Relaxed point defects in Sc2Ti2N3 (C2/m)

Each is one defect in a periodic cell, named by the atoms that it adds and removes. Nearby atoms may have rearranged, and its site needn't be the most stable one. Unless it was free, the lattice is the bulk crystal's, which may come from another functional.

One N vacancy (N26Sc18Ti18), relaxed in r2SCAN:
62
Lattice="0 -9.3835 0 -6.6437 4.6917 5.0949 -9.1537 0 -5.0968" pbc="T T T"
N -6.879 -7.823 -3.79
N -6.868 -4.692 -3.781
N -6.879 -1.56 -3.79
Ti -8.137 -6.272 -3.312
Ti -8.137 -3.112 -3.312
Ti -8.101 0 -3.226
Ti -6.27 -7.811 -1.785
Ti -11.545 -6.248 -1.791
Ti -6.29 -4.692 -1.79
Ti -11.545 -3.135 -1.791
Ti -6.27 -1.572 -1.785
Ti -11.542 0 -1.789
N -7.555 -6.251 -1.311
N -12.83 -4.692 -1.317
N -7.555 -3.132 -1.311
N -12.827 -1.562 -1.309
N -7.551 0 -1.309
N -12.827 1.562 -1.309
Sc -14.317 -3.093 -0.756
Sc -14.317 3.093 -0.756
Sc -3.815 -6.255 -0.728
Sc -9.092 -4.692 -0.727
Sc -3.815 -3.128 -0.728
Sc -9.086 -1.569 -0.719
Sc -14.348 0 -0.72
Sc -3.801 0 -0.723
Sc -9.086 1.569 -0.719
N 0 -6.274 0
N -5.268 -4.692 -0.003
N -10.536 -3.127 -0.003
N 0 -3.109 0
N -5.261 -1.564 0.001
N -10.529 0 0.001
N -5.261 1.564 0.001
N -10.536 3.127 -0.003
Sc -6.712 -6.261 0.717
Sc -11.997 -4.692 0.721
Sc -1.45 -4.692 0.718
Sc -6.712 -3.123 0.717
Sc -11.983 -1.563 0.726
Sc -6.706 0 0.725
Sc -11.983 1.563 0.726
Sc -1.48 -7.785 0.754
Sc -1.48 -1.599 0.754
N -2.97 -6.254 1.307
N -8.246 -4.692 1.308
N -2.97 -3.13 1.307
N -8.243 -1.559 1.309
N -2.967 0 1.315
N -8.243 1.559 1.309
Ti -4.256 -4.692 1.787
Ti -9.527 -3.119 1.783
Ti -4.252 -1.556 1.789
Ti -9.507 0 1.788
Ti -4.252 1.556 1.789
Ti -9.527 3.119 1.783
Ti -7.697 -4.692 3.224
Ti -7.661 -1.58 3.31
Ti -7.661 1.58 3.31
N -8.918 -3.132 3.789
N -8.929 0 3.779
N -8.918 3.132 3.789
